Relaxed surfaces of BaZn5 (P6/mmm)

Miller indices refer to the conventional cell with roughly a = 5.6 Å, c = 4.3 Å. A slab's termination, or an adsorbate's site, needn't be the most stable one. Unless it was free, the lattice is the bulk crystal's, which may come from another functional.

A (11-20) slab (5 Ba and 25 Zn atoms), relaxed in r2SCAN:
30
Lattice="4.2391 0 0 0 9.8168 0 0 0 29.9693" pbc="T T F"
Zn 0 4.269 8.43
Zn 2.12 3.046 8.846
Zn 2.12 5.572 8.931
Ba 0 0.311 9.033
Zn 0 6.747 9.433
Zn 2.12 7.499 10.572
Zn 2.12 1.993 11.068
Ba 0 4.588 11.975
Zn 0 8.013 11.971
Zn 2.12 9.491 12.149
Zn 0 1.292 12.288
Zn 2.12 7.031 13.508
Zn 2.12 2.192 13.65
Zn 0 2.994 14.985
Zn 2.12 4.635 14.985
Zn 0 6.112 14.985
Ba 0 9.419 14.985
Zn 2.12 2.192 16.319
Zn 2.12 7.031 16.462
Zn 0 1.292 17.682
Zn 2.12 9.491 17.82
Ba 0 4.588 17.994
Zn 0 8.013 17.998
Zn 2.12 1.993 18.902
Zn 2.12 7.499 19.397
Zn 0 6.747 20.536
Ba 0 0.311 20.936
Zn 2.12 5.572 21.038
Zn 2.12 3.046 21.124
Zn 0 4.269 21.54

A (11-20) slab (5 Ba and 25 Zn atoms), relaxed in r2SCAN with the first 12 atoms held:
30
Lattice="4.2391 0 0 0 9.8168 0 0 0 28.5524" pbc="T T F"
Ba 0 0 12.151
Zn 0 3.272 12.151
Zn 2.12 4.908 12.151
Zn 0 6.545 12.151
Zn 2.12 2.454 13.568
Zn 2.12 7.363 13.568
Zn 2.12 0 14.985
Zn 0 1.636 14.985
Ba 0 4.908 14.985
Zn 0 8.181 14.985
Zn 2.12 2.454 16.402
Zn 2.12 7.363 16.402
Zn 2.12 2.3 8.269
Zn 2.12 7.517 8.269
Zn 0 1.376 9.112
Ba 0 4.908 9.094
Zn 0 8.441 9.112
Zn 2.12 0 9.476
Zn 2.12 2.502 10.849
Zn 2.12 7.314 10.849
Ba 0 0 17.696
Zn 0 3.31 17.88
Zn 0 6.507 17.88
Zn 2.12 4.908 18.043
Zn 2.12 2.535 19.343
Zn 2.12 7.282 19.343
Zn 2.12 0 20.349
Zn 0 1.494 20.481
Zn 0 8.323 20.481
Ba 0 4.908 20.859

A (10-10) slab (3 Ba and 15 Zn atoms), relaxed in r2SCAN with the first 6 atoms held:
18
Lattice="4.2391 0 0 0 5.6677 0 0 0 28.8891" pbc="T T F"
Zn 2.12 0 12.808
Ba 0 2.834 12.808
Zn 0 0 14.445
Zn 2.12 1.417 15.263
Zn 2.12 4.251 15.263
Zn 0 2.834 16.081
Ba 0 0 7.753
Zn 2.12 2.834 8.222
Zn 0 2.834 9.6
Zn 2.12 1.307 10.324
Zn 2.12 4.361 10.324
Zn 0 0 11.18
Zn 2.12 2.834 17.728
Ba 0 0 17.789
Zn 2.12 1.469 20.208
Zn 2.12 4.199 20.208
Zn 0 2.834 20.509
Zn 0 0 20.881

A (21-30) slab (6 Ba and 30 Zn atoms), relaxed in r2SCAN with the first 13 atoms held:
36
Lattice="4.2391 0 0 0 14.9954 0 0 0 27.8588" pbc="T T F"
Zn 0 4.284 11.92
Ba 0 1.071 12.538
Zn 2.12 8.569 12.538
Zn 0 12.853 13.156
Zn 2.12 3.749 13.466
Zn 2.12 11.247 13.466
Zn 0 9.64 13.775
Ba 0 6.427 14.393
Zn 2.12 13.924 14.393
Zn 0 3.213 15.012
Zn 2.12 1.607 15.321
Zn 2.12 9.104 15.321
Zn 0 0 15.63
Zn 2.12 2.185 8.696
Ba 0 4.943 8.703
Zn 0 0.938 8.878
Zn 2.12 14.812 9.689
Zn 2.12 7.693 10.011
Ba 0 10.489 10.436
Zn 0 13.73 10.361
Zn 2.12 3.365 10.843
Zn 0 7.253 11.274
Zn 2.12 5.794 11.717
Zn 2.12 13.155 11.662
Zn 2.12 3.93 16.418
Ba 0 11.679 16.4
Zn 2.12 14.517 16.903
Zn 0 4.936 17.293
Zn 2.12 6.293 17.441
Zn 2.12 8.881 17.879
Zn 0 7.494 17.964
Ba 0 1.57 18.491
Zn 0 9.757 19.083
Zn 2.12 11.115 19.24
Zn 2.12 13.693 19.192
Zn 0 12.454 19.713

A (11-21) slab (10 Ba and 50 Zn atoms), relaxed in r2SCAN:
60
Lattice="7.0776 0 0 -0.5392 14.145 0 0 0 27.5796" pbc="T T F"
Zn 6.891 0.186 8.446
Ba 4.311 2.476 8.566
Ba 4.4 9.534 8.704
Zn 1.748 13.983 9.138
Zn 0.797 2.44 9.214
Zn 6.638 4.74 9.203
Zn 2.053 7.218 9.204
Zn 0.866 9.574 9.247
Zn -0.23 11.874 9.159
Zn 4.211 13.131 9.207
Zn 4.263 5.946 9.255
Zn 2.007 4.704 10.058
Zn 2.15 11.711 10.162
Zn 2.387 2.39 11.335
Zn 3.635 0.046 11.428
Zn 4.468 4.504 11.355
Ba 6.763 7.067 11.395
Zn 2.163 9.383 11.45
Zn -0.388 10.5 11.446
Zn 4.393 11.704 11.418
Ba 0.073 0.002 11.534
Zn 6.896 3.491 11.503
Zn 3.345 7.078 11.494
Zn 4.484 9.364 12.548
Zn 4.655 2.286 12.616
Zn 2.427 1.163 13.794
Zn -0.026 2.277 13.788
Ba 2.269 4.628 13.79
Zn 5.808 4.628 13.79
Zn 4.564 6.98 13.791
Zn 2.112 8.094 13.785
Zn -0.264 9.321 13.805
Ba 2 11.701 13.79
Zn 5.539 11.701 13.79
Zn 4.264 14.081 13.775
Zn -0.116 6.971 14.964
Zn -0.484 14.038 15.031
Ba 4.465 9.255 16.046
Zn 1.193 2.179 16.086
Zn 4.72 5.766 16.077
Zn 4.388 12.902 16.133
Zn 1.836 14.019 16.13
Ba 4.853 2.19 16.185
Zn 0.07 4.753 16.224
Zn 2.152 6.867 16.245
Zn 0.903 9.211 16.152
Zn -0.394 11.698 16.161
Zn 1.85 11.691 17.418
Zn 2.531 4.553 17.521
Zn 0.276 3.311 18.325
Zn 3.134 13.828 18.332
Zn 2.486 2.039 18.375
Zn 4.978 4.517 18.377
Zn 3.742 6.817 18.366
Zn 2.252 9.419 18.442
Zn -0.211 10.271 18.372
Zn 4.229 11.528 18.42
Ba -0.401 13.868 18.876
Ba 0.227 6.781 19.014
Zn 4.725 9.071 19.134
